Relaxed surfaces of AsNa3 (Fm-3m)

Miller indices refer to the conventional cell with roughly a = 7.0 Å. A slab's termination, or an adsorbate's site, needn't be the most stable one. Unless it was free, the lattice is the bulk crystal's, which may come from another functional.

A (111) slab (8 As and 24 Na atoms), relaxed in r2SCAN+rVV10 with the first 14 atoms held:
32
Lattice="4.9813 0 0 0 8.6279 0 0 0 31.089" pbc="T T F"
Na 0 0 12.494
Na 2.491 4.314 12.494
As 0 2.876 13.511
As 2.491 7.19 13.511
Na 2.491 1.438 14.528
Na 0 5.752 14.528
Na 0 0 15.544
Na 2.491 4.314 15.544
Na 0 2.876 16.561
Na 2.491 7.19 16.561
As 2.491 1.438 17.578
As 0 5.752 17.578
Na 0 0 18.595
Na 2.491 4.314 18.595
Na 0 2.962 7.909
Na 0 6.076 8.271
Na 2.491 1.071 8.373
As 2.491 4.184 9.27
As 0 0.087 9.538
Na 2.491 7.083 10.138
Na 0 2.909 10.622
Na 2.491 1.298 11.375
Na 0 5.882 11.478
Na 2.491 7.06 19.611
Na 0 3.016 19.714
Na 2.491 1.405 20.467
Na 0 5.859 20.951
As 2.491 4.227 21.551
As 0 0.13 21.819
Na 0 3.243 22.716
Na 2.491 6.866 22.818
Na 2.491 1.352 23.18

A (111) slab (4 As and 12 Na atoms), relaxed in r2SCAN+rVV10 with the first 6 atoms held:
16
Lattice="4.9813 0 0 -2.4907 4.314 0 0 0 30.0722" pbc="T T F"
Na 0 0 12.494
As 0 2.876 13.511
Na 2.491 1.438 14.528
Na 0 0 15.544
Na 0 2.876 16.561
As 2.491 1.438 17.578
Na 0 2.876 7.366
Na 2.491 1.438 8.607
As 0 0 9.25
Na 0 2.876 10.445
Na 2.491 1.438 11.681
Na 0 0 18.62
Na 0 2.876 19.772
Na 2.491 1.438 21.027
As 0 0 21.576
Na 0 2.876 22.878

A (331) slab (14 As and 42 Na atoms), relaxed in r2SCAN+rVV10 with the first 22 atoms held:
56
Lattice="9.9627 0 0 2.4907 10.8566 0 0 0 26.1331" pbc="T T F"
Na 2.491 9.714 11.046
Na 7.472 9.714 11.046
As 4.981 8 11.45
As 9.963 8 11.45
Na 2.491 6.285 11.854
Na 7.472 6.285 11.854
Na 4.981 4.571 12.258
Na 9.963 4.571 12.258
Na 2.491 2.857 12.663
Na 7.472 2.857 12.663
As 4.981 1.143 13.067
As 9.963 1.143 13.067
Na 4.981 10.285 13.471
Na 9.963 10.285 13.471
Na 2.491 8.571 13.875
Na 7.472 8.571 13.875
Na 4.981 6.857 14.279
Na 9.963 6.857 14.279
As 2.491 5.143 14.683
As 7.472 5.143 14.683
Na 4.981 3.428 15.087
Na 9.963 3.428 15.087
Na 9.681 10.09 6.794
Na 2.064 1.536 7.641
Na 8.027 2.164 7.788
Na 4.824 3.052 7.876
As 12.244 10.678 8.189
As 4.868 0.068 8.28
Na 4.904 9.329 8.459
Na 1.824 7.872 8.993
Na 10.072 5.09 9.172
Na 7.806 7.532 9.151
Na 4.853 5.773 9.53
As 7.384 4.215 9.729
As 2.601 3.854 9.82
Na 9.881 10.568 9.868
Na 9.831 2.091 10.272
Na 5.336 2.149 10.412
Na 2.697 0.748 10.607
Na 2.284 1.538 15.526
Na 9.608 0.137 15.721
Na 5.113 0.195 15.861
Na 7.553 2.574 16.265
As 4.871 9.288 16.313
As 10.051 8.927 16.404
Na 2.619 7.369 16.603
Na 9.629 5.61 16.982
Na 7.363 8.052 16.961
Na 5.648 5.27 17.14
Na 2.568 3.814 17.674
As 10.076 2.217 17.853
As 5.19 2.464 17.944
Na 6.917 0.122 18.345
Na 2.648 10.09 18.257
Na 2.917 0.75 18.492
Na 7.754 3.052 19.339

A (210) slab (7 As and 21 Na atoms), relaxed in r2SCAN+rVV10 with the first 10 atoms held:
28
Lattice="7.0447 0 0 -3.5223 7.8762 0 0 0 25.8467" pbc="T T F"
Na 0 3.15 11.348
As 3.522 3.15 11.348
Na 1.761 0.788 12.136
Na 5.284 0.788 12.136
As 0 6.301 12.923
Na 3.522 6.301 12.923
Na -1.761 3.938 13.711
Na 1.761 3.938 13.711
As 0 1.575 14.499
Na 3.522 1.575 14.499
Na -1.923 6.674 7.548
Na 1.924 6.669 7.551
As 0 4.897 8.386
Na 1.673 2.592 8.831
Na 5.373 2.59 8.831
As 0.001 0.15 9.675
Na 0 7.685 9.984
Na -1.912 5.447 10.477
Na 1.908 5.447 10.48
Na -1.908 7.155 15.366
Na 1.912 7.154 15.37
Na 0 4.916 15.863
As 3.521 4.576 16.172
Na 1.85 2.133 17.015
Na 5.194 2.135 17.015
As 0 7.705 17.461
Na -1.924 5.932 18.296
Na 1.923 5.928 18.298

A (311) slab (14 As and 42 Na atoms), relaxed in r2SCAN+rVV10 with the first 26 atoms held:
56
Lattice="8.6279 0 0 2.876 9.5385 0 0 0 29.6883" pbc="T T F"
As 1.438 2.168 11.658
As 2.876 6.937 11.658
Na 7.19 3.035 12.189
Na 8.628 7.804 12.189
Na 4.314 3.902 12.72
Na 5.752 8.671 12.72
Na 0 0 13.251
Na 1.438 4.769 13.251
As 5.752 0.867 13.782
As 7.19 5.636 13.782
Na 2.876 1.734 14.313
Na 4.314 6.504 14.313
Na 8.628 2.601 14.844
Na 10.066 7.371 14.844
Na 5.752 3.469 15.375
Na 7.19 8.238 15.375
As 2.876 4.336 15.906
As 4.314 9.105 15.906
Na 7.19 0.434 16.437
Na 8.628 5.203 16.437
Na 4.314 1.301 16.968
Na 5.752 6.07 16.968
Na 1.438 2.168 17.499
Na 2.876 6.937 17.499
As 7.19 3.035 18.03
As 8.628 7.804 18.03
Na 5.476 9.286 7.042
Na 9.197 7.818 7.117
As 11.383 9.459 7.508
Na 5.922 1.408 7.757
Na 6.496 5.635 7.887
Na 3.537 6.954 8.751
Na 8.532 2.337 9.119
As 7.184 8.131 9.236
As 5.853 3.588 9.616
Na 3.023 4.02 10.039
Na 10.037 8.969 10.017
Na 4.504 9.398 9.989
Na 8.595 5.395 10.52
Na 4.473 1.274 10.909
Na 5.673 6.112 11.06
Na 5.831 8.629 18.629
Na 4.155 3.929 18.779
Na 2.909 9.346 19.169
Na 5.604 1.183 19.649
Na 7 5.343 19.699
Na 10.095 5.773 19.671
As 2.775 1.615 20.072
As 4.32 6.61 20.452
Na 8.724 2.866 20.569
Na 7.967 7.788 20.937
Na 5.008 9.106 21.802
Na 2.706 3.795 21.931
As 8.749 5.282 22.18
Na 6.028 5.456 22.646
Na 2.307 6.923 22.572

A (100) slab (16 As and 48 Na atoms), relaxed in r2SCAN+rVV10 with the first 24 atoms held:
64
Lattice="9.9627 0 0 -4.9813 9.9627 0 0 0 28.9093" pbc="T T F"
Na 0 0 12.694
Na 4.981 0 12.694
As 2.491 2.491 12.694
As 7.472 2.491 12.694
Na 0 4.981 12.694
Na 4.981 4.981 12.694
As -2.491 7.472 12.694
As 2.491 7.472 12.694
Na 2.491 0 14.455
Na 7.472 0 14.455
Na 0 2.491 14.455
Na 4.981 2.491 14.455
Na -2.491 4.981 14.455
Na 2.491 4.981 14.455
Na 0 7.472 14.455
Na 4.981 7.472 14.455
As 0 0 16.216
As 4.981 0 16.216
Na 2.491 2.491 16.216
Na 7.472 2.491 16.216
As 0 4.981 16.216
As 4.981 4.981 16.216
Na -2.491 7.472 16.216
Na 2.491 7.472 16.216
Na 2.491 5.237 7.463
Na 7.472 0.301 7.689
Na 7.473 4.383 7.8
Na -0.551 7.577 7.76
Na 5.534 7.578 7.761
Na 0.554 2.285 7.896
Na 4.429 2.285 7.896
As 0.066 4.999 8.923
As 4.917 4.999 8.923
As 0.152 9.863 9.181
As 4.829 9.864 9.181
Na 2.491 7.664 9.644
Na 2.491 0.063 10.498
Na 2.491 4.671 10.718
Na -0.084 2.483 10.828
Na 5.065 2.482 10.827
Na -2.491 4.985 10.779
Na 7.472 0.291 10.892
Na -0.225 7.457 10.875
Na 5.206 7.457 10.876
Na 2.716 0.015 18.034
Na 7.247 0.015 18.034
Na 4.981 7.181 18.018
Na 4.981 2.487 18.13
Na 2.575 4.989 18.081
Na 7.388 4.99 18.082
Na 0 2.801 18.191
Na 0 7.409 18.411
Na 4.981 9.77 19.265
As -2.642 7.571 19.729
As 2.643 7.571 19.728
As 2.425 2.473 19.986
As 7.537 2.473 19.986
Na -1.938 5.187 21.014
Na 1.936 5.187 21.013
Na 4.981 3.089 21.109
Na -1.94 9.857 21.149
Na 1.938 9.857 21.148
Na 4.981 7.171 21.221
Na -0.001 2.235 21.447
